Relaxed structures from a DFT study of an adlayer of CH3 on Sc/Si-terminated ScSi(010) (axes c < a < b)

They can include metastable forms and reference structures, such as a clean host or a free molecule. Learned potentials proposed many of the starting structures, and made any amorphous part.

A slab (C6H18Sc32Si32), relaxed in rev-vdW-DF2 with the first 32 atoms held:
88
Lattice="10.8048 0 0 -0.896 10.7675 0 0 0 25" pbc="T T F"
Sc 0.619 0.673 6
Sc 6.022 0.673 6
Sc 3.096 3.365 6
Sc 8.499 3.365 6
Sc 0.171 6.057 6
Sc 5.574 6.057 6
Sc 2.648 8.749 6
Sc 8.051 8.749 6
Si 3.321 0.673 6.562
Si 8.723 0.673 6.562
Si 0.395 3.365 6.562
Si 5.798 3.365 6.562
Si 2.873 6.057 6.562
Si 8.275 6.057 6.562
Si -0.053 8.749 6.562
Si 5.35 8.749 6.562
Si 4.559 2.019 8.182
Si 9.961 2.019 8.182
Si 1.634 4.711 8.182
Si 7.036 4.711 8.182
Si 4.111 7.403 8.182
Si 9.514 7.403 8.182
Si 1.186 10.095 8.182
Si 6.588 10.095 8.182
Sc 1.858 2.019 8.744
Sc 7.26 2.019 8.744
Sc 4.335 4.711 8.744
Sc 9.738 4.711 8.744
Sc 1.41 7.403 8.744
Sc 6.812 7.403 8.744
Sc 3.887 10.095 8.744
Sc 9.289 10.095 8.744
Sc 1.654 4.738 10.946
Sc 6.564 10.068 10.944
Sc 4.508 2.009 10.951
Sc 9.914 2.019 10.968
Sc 7.061 4.688 10.967
Sc 4.154 7.404 10.953
Sc 9.558 7.412 10.956
Sc 1.168 10.114 10.967
Si 3.863 10.085 11.409
Si 1.807 2.034 11.521
Si 7.23 2.013 11.531
Si 4.361 4.711 11.516
Si 1.447 7.42 11.467
Si 6.846 7.366 11.478
Si 9.28 10.112 11.47
Si 9.747 4.709 11.577
Si 5.928 0.602 13.011
Si 8.069 8.741 13.005
Si 2.673 8.798 13.02
Si 0.528 0.688 13.112
Si 3.038 3.417 13.074
Si 5.699 5.998 13.118
Si 0.296 6.091 13.095
Si 8.434 3.346 13.214
Sc 8.526 0.512 13.777
Sc 5.616 3.17 13.791
Sc 3.07 6.226 13.781
Sc 8.475 6.21 13.812
Sc 5.364 8.716 13.849
Sc 3.256 0.679 13.885
Sc 0.376 3.387 13.852
Sc -0.013 8.789 13.884
C 4.482 2.125 15.607
C 4.171 7.289 15.608
C 9.337 7.323 15.615
C 1.25 9.943 15.625
C 6.591 10.235 15.591
H 7.448 0.552 15.867
H 4.634 3.196 15.9
H 4.049 6.219 15.918
H 8.25 7.365 15.877
H 3.475 1.956 16.043
H 5.175 7.499 16.035
H 1.249 8.882 15.963
H 2.258 10.256 15.982
C 0.617 3.569 16.052
H 9.77 6.408 16.072
H 7.451 9.789 16.127
H 5.685 9.856 16.104
H 5.192 1.528 16.207
H 3.448 7.875 16.204
H 9.755 8.165 16.196
H 0.522 10.486 16.257
H 1.364 4.294 16.424
H 0.903 2.582 16.466
H 10.455 3.841 16.52

A slab (C6H18Sc32Si32), relaxed in rev-vdW-DF2 with the first 32 atoms held:
88
Lattice="10.8048 0 0 -0.896 10.7675 0 0 0 25" pbc="T T F"
Sc 0.619 0.673 6
Sc 6.022 0.673 6
Sc 3.096 3.365 6
Sc 8.499 3.365 6
Sc 0.171 6.057 6
Sc 5.574 6.057 6
Sc 2.648 8.749 6
Sc 8.051 8.749 6
Si 3.321 0.673 6.562
Si 8.723 0.673 6.562
Si 0.395 3.365 6.562
Si 5.798 3.365 6.562
Si 2.873 6.057 6.562
Si 8.275 6.057 6.562
Si -0.053 8.749 6.562
Si 5.35 8.749 6.562
Si 4.559 2.019 8.182
Si 9.961 2.019 8.182
Si 1.634 4.711 8.182
Si 7.036 4.711 8.182
Si 4.111 7.403 8.182
Si 9.514 7.403 8.182
Si 1.186 10.095 8.182
Si 6.588 10.095 8.182
Sc 1.858 2.019 8.744
Sc 7.26 2.019 8.744
Sc 4.335 4.711 8.744
Sc 9.738 4.711 8.744
Sc 1.41 7.403 8.744
Sc 6.812 7.403 8.744
Sc 3.887 10.095 8.744
Sc 9.289 10.095 8.744
Sc 4.513 2.01 10.949
Sc 6.581 10.051 10.95
Sc 9.915 2.015 10.957
Sc 7.042 4.667 10.956
Sc 1.633 4.754 10.954
Sc 4.154 7.408 10.95
Sc 9.558 7.407 10.958
Sc 1.187 10.134 10.952
Si 3.883 10.092 11.389
Si 7.234 1.992 11.511
Si 1.811 2.057 11.505
Si 4.338 4.709 11.492
Si 1.436 7.429 11.504
Si 6.855 7.361 11.501
Si 9.287 10.096 11.486
Si 9.739 4.71 11.596
Si 5.943 0.593 13.006
Si 2.718 8.825 13.009
Si 0.541 0.724 13.08
Si 3.031 3.433 13.072
Si 5.643 5.984 13.081
Si 8.12 8.696 13.069
Si 8.431 3.293 13.187
Si 0.242 6.125 13.171
Sc 8.535 0.484 13.78
Sc 5.619 3.166 13.775
Sc 3.047 6.244 13.78
Sc 0.117 8.924 13.789
Sc 3.276 0.713 13.872
Sc 0.377 3.384 13.87
Sc 8.314 6.049 13.864
Sc 5.388 8.71 13.869
C 4.493 2.12 15.596
C 4.15 7.28 15.601
C 1.188 9.959 15.6
C 6.545 10.189 15.593
H 7.534 0.496 15.896
H 4.664 3.184 15.902
H 4.042 6.207 15.904
H 1.185 8.879 15.891
H 3.484 1.964 16.034
C 8.432 6.404 16.042
H 5.14 7.505 16.05
C 0.587 3.29 16.068
H 5.568 9.938 16.055
H 2.125 10.3 16.087
H 5.196 1.507 16.188
H 3.407 7.853 16.186
H 7.31 9.625 16.158
H 0.364 10.451 16.151
H 9.06 7.237 16.409
H 1.005 2.346 16.462
H 10.388 3.414 16.523
H 1.213 4.11 16.471
H 8.839 5.48 16.498
H 7.422 6.56 16.468

A slab (C8H24Sc32Si32), relaxed in rev-vdW-DF2 with the first 32 atoms held:
96
Lattice="10.8048 0 0 -0.896 10.7675 0 0 0 25" pbc="T T F"
Sc 0.619 0.673 6
Sc 6.022 0.673 6
Sc 3.096 3.365 6
Sc 8.499 3.365 6
Sc 0.171 6.057 6
Sc 5.574 6.057 6
Sc 2.648 8.749 6
Sc 8.051 8.749 6
Si 3.321 0.673 6.562
Si 8.723 0.673 6.562
Si 0.395 3.365 6.562
Si 5.798 3.365 6.562
Si 2.873 6.057 6.562
Si 8.275 6.057 6.562
Si -0.053 8.749 6.562
Si 5.35 8.749 6.562
Si 4.559 2.019 8.182
Si 9.961 2.019 8.182
Si 1.634 4.711 8.182
Si 7.036 4.711 8.182
Si 4.111 7.403 8.182
Si 9.514 7.403 8.182
Si 1.186 10.095 8.182
Si 6.588 10.095 8.182
Sc 1.858 2.019 8.744
Sc 7.26 2.019 8.744
Sc 4.335 4.711 8.744
Sc 9.738 4.711 8.744
Sc 1.41 7.403 8.744
Sc 6.812 7.403 8.744
Sc 3.887 10.095 8.744
Sc 9.289 10.095 8.744
Sc 4.558 2.015 10.965
Sc 9.963 2.022 10.965
Sc 1.637 4.711 10.965
Sc 7.033 4.708 10.965
Sc 4.112 7.405 10.965
Sc 9.512 7.398 10.965
Sc 1.183 10.092 10.965
Sc 6.591 10.095 10.965
Si 1.858 2.018 11.495
Si 7.26 2.018 11.495
Si 4.335 4.71 11.493
Si 9.737 4.71 11.493
Si 1.41 7.402 11.495
Si 6.812 7.402 11.495
Si 3.887 10.094 11.493
Si 9.289 10.094 11.493
Si 0.616 0.673 13.063
Si 6.024 0.667 13.062
Si 3.1 3.363 13.063
Si 8.496 3.368 13.063
Si 0.174 6.051 13.063
Si 5.57 6.057 13.063
Si 8.054 8.746 13.062
Si 2.646 8.752 13.062
Sc 3.318 0.669 13.891
Sc 8.726 0.675 13.89
Sc 0.397 3.366 13.891
Sc 5.793 3.36 13.89
Sc 2.876 6.06 13.889
Sc 8.273 6.053 13.892
Sc -0.057 8.743 13.89
Sc 5.352 8.75 13.891
C 9.668 1.818 15.666
C 4.855 2.213 15.665
C 1.457 4.398 15.668
C 7.211 5.021 15.668
C 3.817 7.204 15.665
C 9.807 7.598 15.665
C 6.415 9.781 15.667
C 1.36 10.404 15.667
H 4.291 1.322 16.005
H 10.227 2.714 16.003
H 6.369 4.383 16.002
H 2.305 5.03 16
H 9.244 6.707 16.005
H 4.376 8.1 16.003
H 0.518 9.767 16.002
H 7.264 10.411 16
H 1.983 0.629 16.092
H 5.869 2.023 16.085
H 8.654 2.003 16.088
H 1.726 3.405 16.093
H 6.937 6.013 16.092
H 0.016 7.409 16.085
H 2.803 7.39 16.086
H 6.683 8.786 16.089
H 10.122 0.982 16.235
H 4.406 3.052 16.236
H 8.083 4.641 16.237
H 0.589 4.785 16.238
H 4.271 6.369 16.235
H 9.357 8.437 16.235
H 2.232 10.023 16.236
H 5.547 10.167 16.239

A slab (C8H24Sc32Si32), relaxed in rev-vdW-DF2 with the first 32 atoms held:
96
Lattice="10.8048 0 0 -0.896 10.7675 0 0 0 25" pbc="T T F"
Sc 0.619 0.673 6
Sc 6.022 0.673 6
Sc 3.096 3.365 6
Sc 8.499 3.365 6
Sc 0.171 6.057 6
Sc 5.574 6.057 6
Sc 2.648 8.749 6
Sc 8.051 8.749 6
Si 3.321 0.673 6.562
Si 8.723 0.673 6.562
Si 0.395 3.365 6.562
Si 5.798 3.365 6.562
Si 2.873 6.057 6.562
Si 8.275 6.057 6.562
Si -0.053 8.749 6.562
Si 5.35 8.749 6.562
Si 4.559 2.019 8.182
Si 9.961 2.019 8.182
Si 1.634 4.711 8.182
Si 7.036 4.711 8.182
Si 4.111 7.403 8.182
Si 9.514 7.403 8.182
Si 1.186 10.095 8.182
Si 6.588 10.095 8.182
Sc 1.858 2.019 8.744
Sc 7.26 2.019 8.744
Sc 4.335 4.711 8.744
Sc 9.738 4.711 8.744
Sc 1.41 7.403 8.744
Sc 6.812 7.403 8.744
Sc 3.887 10.095 8.744
Sc 9.289 10.095 8.744
Sc 4.556 2.018 10.965
Sc 9.965 2.02 10.965
Sc 1.635 4.714 10.965
Sc 7.035 4.707 10.965
Sc 4.114 7.404 10.965
Sc 9.51 7.401 10.965
Sc 1.185 10.091 10.965
Sc 6.589 10.098 10.965
Si 1.858 2.019 11.492
Si 7.261 2.019 11.493
Si 4.335 4.711 11.495
Si 9.738 4.711 11.495
Si 1.41 7.403 11.493
Si 6.812 7.403 11.493
Si 3.887 10.095 11.495
Si 9.29 10.095 11.495
Si 0.624 0.671 13.062
Si 6.019 0.677 13.062
Si 3.092 3.367 13.062
Si 8.501 3.361 13.062
Si 0.169 6.061 13.062
Si 5.578 6.055 13.062
Si 2.651 8.744 13.062
Si 8.047 8.751 13.062
Sc 3.318 0.67 13.89
Sc 8.726 0.676 13.89
Sc 0.399 3.368 13.89
Sc 5.795 3.362 13.89
Sc 2.875 6.059 13.89
Sc 8.272 6.054 13.89
Sc -0.055 8.746 13.89
Sc 5.353 8.752 13.89
C 9.788 1.703 15.667
C 4.734 2.335 15.667
C 1.334 4.513 15.667
C 7.337 4.911 15.667
C 3.937 7.087 15.667
C 9.689 7.719 15.668
C 6.288 9.895 15.667
C 1.487 10.294 15.667
H 7.74 0.025 16.003
H 3.886 1.706 16.003
H -0.169 2.332 16.003
H 6.78 4.014 16.003
H 1.888 5.411 16.004
H 8.84 7.091 16.003
H 4.786 7.715 16.003
H 0.931 9.397 16.003
H 10.055 0.707 16.085
H 4.466 3.332 16.085
H 0.318 4.694 16.083
H 8.352 4.727 16.084
H 4.204 6.09 16.085
H 9.422 8.716 16.086
H 2.503 10.111 16.084
H 5.273 10.079 16.084
H 1.929 0.36 16.24
H 5.602 1.952 16.24
H 8.919 2.087 16.24
H 1.789 3.68 16.24
H 6.883 5.744 16.24
H -0.248 7.335 16.24
H 3.069 7.471 16.24
H 6.743 9.062 16.24

A slab (C8H24Sc32Si32), relaxed in rev-vdW-DF2 with the first 32 atoms held:
96
Lattice="10.8048 0 0 -0.896 10.7675 0 0 0 25" pbc="T T F"
Sc 0.619 0.673 6
Sc 6.022 0.673 6
Sc 3.096 3.365 6
Sc 8.499 3.365 6
Sc 0.171 6.057 6
Sc 5.574 6.057 6
Sc 2.648 8.749 6
Sc 8.051 8.749 6
Si 3.321 0.673 6.562
Si 8.723 0.673 6.562
Si 0.395 3.365 6.562
Si 5.798 3.365 6.562
Si 2.873 6.057 6.562
Si 8.275 6.057 6.562
Si -0.053 8.749 6.562
Si 5.35 8.749 6.562
Si 4.559 2.019 8.182
Si 9.961 2.019 8.182
Si 1.634 4.711 8.182
Si 7.036 4.711 8.182
Si 4.111 7.403 8.182
Si 9.514 7.403 8.182
Si 1.186 10.095 8.182
Si 6.588 10.095 8.182
Sc 1.858 2.019 8.744
Sc 7.26 2.019 8.744
Sc 4.335 4.711 8.744
Sc 9.738 4.711 8.744
Sc 1.41 7.403 8.744
Sc 6.812 7.403 8.744
Sc 3.887 10.095 8.744
Sc 9.289 10.095 8.744
Sc 4.557 2.017 10.964
Sc 9.964 2.021 10.964
Sc 1.636 4.713 10.965
Sc 7.034 4.708 10.965
Sc 4.113 7.405 10.964
Sc 9.511 7.4 10.965
Sc 1.184 10.092 10.964
Sc 6.59 10.097 10.964
Si 1.858 2.019 11.494
Si 7.26 2.019 11.494
Si 4.335 4.711 11.494
Si 9.738 4.711 11.494
Si 1.41 7.403 11.494
Si 6.812 7.403 11.494
Si 3.887 10.095 11.494
Si 9.289 10.095 11.494
Si 0.62 0.673 13.064
Si 6.021 0.673 13.064
Si 3.096 3.365 13.063
Si 8.499 3.364 13.063
Si 0.171 6.057 13.064
Si 5.574 6.057 13.064
Si 2.648 8.748 13.063
Si 8.05 8.749 13.063
Sc 3.318 0.671 13.887
Sc 8.725 0.675 13.887
Sc 0.398 3.367 13.887
Sc 5.795 3.362 13.887
Sc 2.874 6.059 13.887
Sc 8.273 6.054 13.887
Sc -0.055 8.747 13.887
Sc 5.351 8.751 13.887
C 9.711 1.745 15.672
C 4.794 2.304 15.671
C 1.381 4.438 15.672
C 7.3 4.969 15.671
C 3.86 7.129 15.671
C 9.749 7.688 15.671
C 6.335 9.822 15.672
C 1.45 10.353 15.671
H 4.047 1.561 16.014
H 10.425 2.519 16.014
H 6.622 4.163 16.014
H 2.094 5.213 16.014
H 9.002 6.946 16.014
H 4.573 7.904 16.014
H 0.772 9.547 16.014
H 7.048 10.598 16.013
H 4.447 3.246 16.147
H 8.268 4.701 16.147
H 9.402 8.63 16.147
H 2.418 10.085 16.147
H 1.954 0.489 16.183
H 10.082 0.821 16.166
H 5.727 1.988 16.184
H 8.761 2.038 16.167
H 1.752 3.516 16.167
H 0.431 4.731 16.166
H 6.908 5.873 16.183
H 4.231 6.206 16.166
H -0.123 7.372 16.184
H 2.91 7.422 16.166
H 6.707 8.9 16.168
H 5.385 10.115 16.166

A slab (C8H24Sc32Si32), relaxed in rev-vdW-DF2 with the first 32 atoms held:
96
Lattice="10.8048 0 0 -0.896 10.7675 0 0 0 25" pbc="T T F"
Sc 0.619 0.673 6
Sc 6.022 0.673 6
Sc 3.096 3.365 6
Sc 8.499 3.365 6
Sc 0.171 6.057 6
Sc 5.574 6.057 6
Sc 2.648 8.749 6
Sc 8.051 8.749 6
Si 3.321 0.673 6.562
Si 8.723 0.673 6.562
Si 0.395 3.365 6.562
Si 5.798 3.365 6.562
Si 2.873 6.057 6.562
Si 8.275 6.057 6.562
Si -0.053 8.749 6.562
Si 5.35 8.749 6.562
Si 4.559 2.019 8.182
Si 9.961 2.019 8.182
Si 1.634 4.711 8.182
Si 7.036 4.711 8.182
Si 4.111 7.403 8.182
Si 9.514 7.403 8.182
Si 1.186 10.095 8.182
Si 6.588 10.095 8.182
Sc 1.858 2.019 8.744
Sc 7.26 2.019 8.744
Sc 4.335 4.711 8.744
Sc 9.738 4.711 8.744
Sc 1.41 7.403 8.744
Sc 6.812 7.403 8.744
Sc 3.887 10.095 8.744
Sc 9.289 10.095 8.744
Sc 4.562 2.027 10.966
Sc 9.969 2.023 10.966
Sc 1.637 4.719 10.966
Sc 7.044 4.715 10.966
Sc 4.119 7.407 10.966
Sc 9.517 7.411 10.966
Sc 1.194 10.099 10.966
Sc 6.592 10.103 10.966
Si 1.865 2.028 11.492
Si 7.268 2.027 11.492
Si 4.343 4.719 11.492
Si 9.745 4.72 11.492
Si 1.418 7.411 11.492
Si 6.819 7.412 11.492
Si 3.894 10.103 11.492
Si 9.297 10.103 11.492
Si 0.631 0.674 13.059
Si 6.022 0.685 13.059
Si 3.097 3.377 13.059
Si 8.51 3.367 13.059
Si 0.172 6.069 13.059
Si 5.585 6.059 13.059
Si 2.66 8.751 13.059
Si 8.051 8.761 13.059
Sc 3.333 0.686 13.899
Sc 8.734 0.687 13.899
Sc 0.407 3.377 13.899
Sc 5.809 3.379 13.899
Sc 2.884 6.071 13.899
Sc 8.287 6.069 13.899
Sc -0.042 8.762 13.899
Sc 5.362 8.761 13.899
C 10.27 2.122 15.649
C 4.636 2.338 15.649
C 7.345 4.815 15.649
C 1.711 5.03 15.65
C 4.42 7.506 15.649
C 9.59 7.721 15.65
C 1.496 10.199 15.65
C 6.665 10.413 15.649
H 7.437 0.696 16.003
H 9.91 1.121 15.966
H 3.668 1.895 15.965
H 0.522 2.086 16.003
H 4.511 3.388 16.003
H 6.984 3.814 15.966
H 0.743 4.587 15.965
H 8.402 4.778 16.003
H 1.586 6.08 16.004
H 4.06 6.505 15.966
H 8.622 7.279 15.965
H 5.477 7.47 16.003
H 9.466 8.772 16.003
H 1.134 9.199 15.966
H 5.696 9.971 15.965
H 2.553 10.162 16.004
H 1.856 0.153 16.294
H 5.398 1.864 16.296
H 9.734 2.843 16.294
H 2.473 4.555 16.296
H 6.81 5.536 16.294
H -0.453 7.248 16.296
H 3.884 8.226 16.294
H 7.426 9.939 16.296

A slab (C10H30Sc32Si32), relaxed in rev-vdW-DF2 with the first 32 atoms held:
104
Lattice="10.8048 0 0 -0.896 10.7675 0 0 0 25" pbc="T T F"
Sc 0.619 0.673 6
Sc 6.022 0.673 6
Sc 3.096 3.365 6
Sc 8.499 3.365 6
Sc 0.171 6.057 6
Sc 5.574 6.057 6
Sc 2.648 8.749 6
Sc 8.051 8.749 6
Si 3.321 0.673 6.562
Si 8.723 0.673 6.562
Si 0.395 3.365 6.562
Si 5.798 3.365 6.562
Si 2.873 6.057 6.562
Si 8.275 6.057 6.562
Si -0.053 8.749 6.562
Si 5.35 8.749 6.562
Si 4.559 2.019 8.182
Si 9.961 2.019 8.182
Si 1.634 4.711 8.182
Si 7.036 4.711 8.182
Si 4.111 7.403 8.182
Si 9.514 7.403 8.182
Si 1.186 10.095 8.182
Si 6.588 10.095 8.182
Sc 1.858 2.019 8.744
Sc 7.26 2.019 8.744
Sc 4.335 4.711 8.744
Sc 9.738 4.711 8.744
Sc 1.41 7.403 8.744
Sc 6.812 7.403 8.744
Sc 3.887 10.095 8.744
Sc 9.289 10.095 8.744
Sc 4.548 2.04 10.941
Sc 9.961 1.995 10.971
Sc 1.59 4.724 10.959
Sc 6.989 4.699 10.953
Sc 4.119 7.421 10.97
Sc 9.515 7.395 10.982
Sc 1.233 10.112 10.982
Sc 6.645 10.079 10.963
Si 7.253 2.006 11.399
Si 3.938 10.116 11.437
Si 1.847 2.024 11.452
Si 4.294 4.734 11.481
Si 9.7 4.697 11.517
Si 6.817 7.39 11.543
Si 1.429 7.432 11.562
Si 9.335 10.069 11.551
Si 6.071 0.695 12.988
Si 8.407 3.269 13.002
Si 3.022 3.386 12.999
Si 0.08 6.111 13.04
Si 0.683 0.699 13.057
Si 5.476 6.075 13.072
Si 8.142 8.661 13.112
Si 2.824 8.819 13.063
Sc 3.425 0.748 13.921
Sc 8.78 0.691 13.935
Sc 5.724 3.357 13.881
Sc 8.144 5.76 13.962
Sc 2.626 6.009 13.956
Sc 5.559 8.89 14.048
Sc 0.224 3.478 14.085
Sc 0.298 8.848 14.306
C 4.785 1.952 15.596
C 6.615 4.679 15.618
C 9.608 4.944 15.594
C 1.735 7.411 15.65
C 6.577 10.544 15.636
C 10.006 1.878 15.668
C 2.035 4.394 15.662
H 3.14 4.571 15.691
H 2.023 3.297 15.834
H 5.518 4.699 15.818
C 1.398 10.699 15.756
H 10.123 0.801 15.912
H 4.716 0.892 15.911
H 7.518 0.865 15.863
H 2.158 1.034 15.864
H 5.835 2.169 15.883
H -0.138 4.847 15.885
H 9.44 6.015 15.857
H 2.751 7.071 15.944
H 8.781 7.971 15.935
H 5.537 10.311 15.927
H 6.909 5.685 15.988
C 5.138 7.866 16.016
H 1.77 8.442 16.041
H 0.127 2.285 16.129
H 4.768 6.834 16.116
C 9.648 8.644 16.062
H 0.455 10.313 16.181
H 9.188 2.268 16.296
H 4.154 2.523 16.297
H 7.058 3.962 16.329
H 9.022 4.335 16.293
H 1.014 6.847 16.255
H 9.208 9.601 16.39
H 7.218 10.035 16.373
H 6.133 7.878 16.505
H 2.19 10.406 16.469
H 1.635 4.862 16.577
H 4.482 8.51 16.633
H -0.567 8.27 16.918

A slab (C10H30Sc32Si32), relaxed in rev-vdW-DF2 with the first 32 atoms held:
104
Lattice="10.8048 0 0 -0.896 10.7675 0 0 0 25" pbc="T T F"
Sc 0.619 0.673 6
Sc 6.022 0.673 6
Sc 3.096 3.365 6
Sc 8.499 3.365 6
Sc 0.171 6.057 6
Sc 5.574 6.057 6
Sc 2.648 8.749 6
Sc 8.051 8.749 6
Si 3.321 0.673 6.562
Si 8.723 0.673 6.562
Si 0.395 3.365 6.562
Si 5.798 3.365 6.562
Si 2.873 6.057 6.562
Si 8.275 6.057 6.562
Si -0.053 8.749 6.562
Si 5.35 8.749 6.562
Si 4.559 2.019 8.182
Si 9.961 2.019 8.182
Si 1.634 4.711 8.182
Si 7.036 4.711 8.182
Si 4.111 7.403 8.182
Si 9.514 7.403 8.182
Si 1.186 10.095 8.182
Si 6.588 10.095 8.182
Sc 1.858 2.019 8.744
Sc 7.26 2.019 8.744
Sc 4.335 4.711 8.744
Sc 9.738 4.711 8.744
Sc 1.41 7.403 8.744
Sc 6.812 7.403 8.744
Sc 3.887 10.095 8.744
Sc 9.289 10.095 8.744
Sc 9.936 2.027 10.944
Sc 4.536 2.019 10.953
Sc 1.597 4.746 10.987
Sc 7.001 4.677 10.966
Sc 4.147 7.406 10.981
Sc 9.546 7.405 10.997
Sc 6.624 10.049 10.972
Sc 1.213 10.129 10.951
Si 7.231 1.967 11.415
Si 3.917 10.099 11.435
Si 1.842 2.064 11.464
Si 4.29 4.7 11.481
Si 1.436 7.431 11.511
Si 9.312 10.097 11.458
Si 9.716 4.733 11.582
Si 6.863 7.376 11.585
Si 6.052 0.614 13.011
Si 0.618 0.712 12.988
Si 8.381 3.264 12.985
Si 5.534 5.978 13.038
Si 2.723 8.813 13.033
Si 2.993 3.418 13.079
Si 0.213 6.151 13.122
Si 8.222 8.744 13.093
Sc 8.741 0.637 13.911
Sc 3.367 0.763 13.868
Sc 0.108 3.318 13.948
Sc 5.718 3.274 13.916
Sc 2.965 6.191 14.044
Sc 5.511 8.672 14.049
Sc 8.104 5.785 14.096
Sc 0.15 8.939 14.093
C 9.81 4.726 15.525
C 7.091 7.366 15.538
C 10.02 1.729 15.618
C 4.651 1.839 15.599
C 1.246 10.712 15.624
C 6.796 4.306 15.678
C 3.964 7.785 15.67
C 6.586 10.547 15.68
H 10.15 0.645 15.826
H 7.371 0.883 15.786
H 2.152 1.052 15.769
H 0.088 4.729 15.777
H 2.872 7.683 15.846
H 6.899 8.421 15.789
H 4.543 0.767 15.867
C 2.514 5.027 15.938
H 9.566 5.751 15.859
H 8.145 7.315 15.89
H 4.091 8.863 15.926
H 5.657 2.035 16.004
H 0.178 2.133 16.003
H 7.151 3.305 15.993
H 2.095 4.007 16.009
H 5.751 4.435 16.042
H 0.233 10.453 15.959
H 5.622 10.199 16.092
H 3.951 2.399 16.242
H 9.308 4.046 16.222
H 6.463 6.762 16.204
C -0.204 8.184 16.188
H 9.254 2.095 16.32
H 3.548 4.931 16.332
H 7.368 4.99 16.316
H -0.512 7.162 16.431
H 7.356 10.231 16.407
H 1.928 10.284 16.38
H 4.463 7.213 16.47
H 1.961 5.667 16.651
H 0.789 8.308 16.664
H 9.917 8.862 16.737

A slab (C10H30Sc32Si32), relaxed in rev-vdW-DF2 with the first 32 atoms held:
104
Lattice="10.8048 0 0 -0.896 10.7675 0 0 0 25" pbc="T T F"
Sc 0.619 0.673 6
Sc 6.022 0.673 6
Sc 3.096 3.365 6
Sc 8.499 3.365 6
Sc 0.171 6.057 6
Sc 5.574 6.057 6
Sc 2.648 8.749 6
Sc 8.051 8.749 6
Si 3.321 0.673 6.562
Si 8.723 0.673 6.562
Si 0.395 3.365 6.562
Si 5.798 3.365 6.562
Si 2.873 6.057 6.562
Si 8.275 6.057 6.562
Si -0.053 8.749 6.562
Si 5.35 8.749 6.562
Si 4.559 2.019 8.182
Si 9.961 2.019 8.182
Si 1.634 4.711 8.182
Si 7.036 4.711 8.182
Si 4.111 7.403 8.182
Si 9.514 7.403 8.182
Si 1.186 10.095 8.182
Si 6.588 10.095 8.182
Sc 1.858 2.019 8.744
Sc 7.26 2.019 8.744
Sc 4.335 4.711 8.744
Sc 9.738 4.711 8.744
Sc 1.41 7.403 8.744
Sc 6.812 7.403 8.744
Sc 3.887 10.095 8.744
Sc 9.289 10.095 8.744
Sc 4.121 7.377 10.944
Sc 4.561 1.995 10.953
Sc 9.961 2.054 10.981
Sc 1.585 4.742 10.973
Sc 7.006 4.672 10.966
Sc 9.513 7.434 10.997
Sc 1.217 10.123 10.95
Sc 6.626 10.06 10.987
Si 1.86 2.047 11.435
Si 4.286 4.676 11.415
Si 7.253 1.972 11.481
Si 1.41 7.424 11.459
Si 3.933 10.081 11.464
Si 9.316 10.12 11.511
Si 9.706 4.758 11.584
Si 6.836 7.382 11.581
Si 0.677 0.75 13.032
Si 8.423 3.317 13.039
Si 3.035 3.389 13.011
Si 5.483 5.93 12.985
Si 2.686 8.75 12.989
Si 6.082 0.573 13.079
Si 0.153 6.225 13.094
Si 8.141 8.797 13.123
Sc 3.406 0.725 13.869
Sc 5.712 3.278 13.916
Sc 2.835 6.071 13.912
Sc 5.326 8.458 13.947
Sc 8.85 0.775 14.044
Sc 0.306 3.516 14.049
Sc 8.018 5.865 14.095
Sc 0.119 8.963 14.092
C 9.675 4.979 15.538
C 6.82 7.474 15.524
C 4.371 2.096 15.6
C 3.814 7.438 15.617
C 1.791 10.208 15.625
C 10.361 1.898 15.67
C 6.652 4.435 15.677
C 2.083 4.745 15.681
H 10.345 0.801 15.843
H 3.192 4.729 15.788
H -0.061 4.878 15.786
H 2.723 7.48 15.824
H 6.729 8.553 15.776
H 2.893 10.312 15.773
C 7.733 0.226 15.94
H 3.312 1.898 15.866
H 0.623 2.107 15.918
H 9.533 6.023 15.896
H 7.861 7.32 15.86
H 4.482 3.114 16.007
H 6.867 3.404 16.041
H 5.626 4.707 15.992
H 4.136 8.433 15.998
H 1.617 9.178 15.962
H 5.851 10.5 16.014
H 1.817 3.756 16.095
H 4.988 1.444 16.242
H 9.127 4.3 16.201
H 6.184 6.916 16.221
C -0.595 8.527 16.187
H 7.565 1.249 16.341
H 7.287 5.061 16.315
H 4.242 6.708 16.323
H 2.201 0.085 16.377
H 1.703 5.488 16.406
H 9.225 8.116 16.432
H 9.758 2.348 16.475
H 7.519 10.485 16.647
H 0.149 7.911 16.73
H -0.569 9.525 16.668
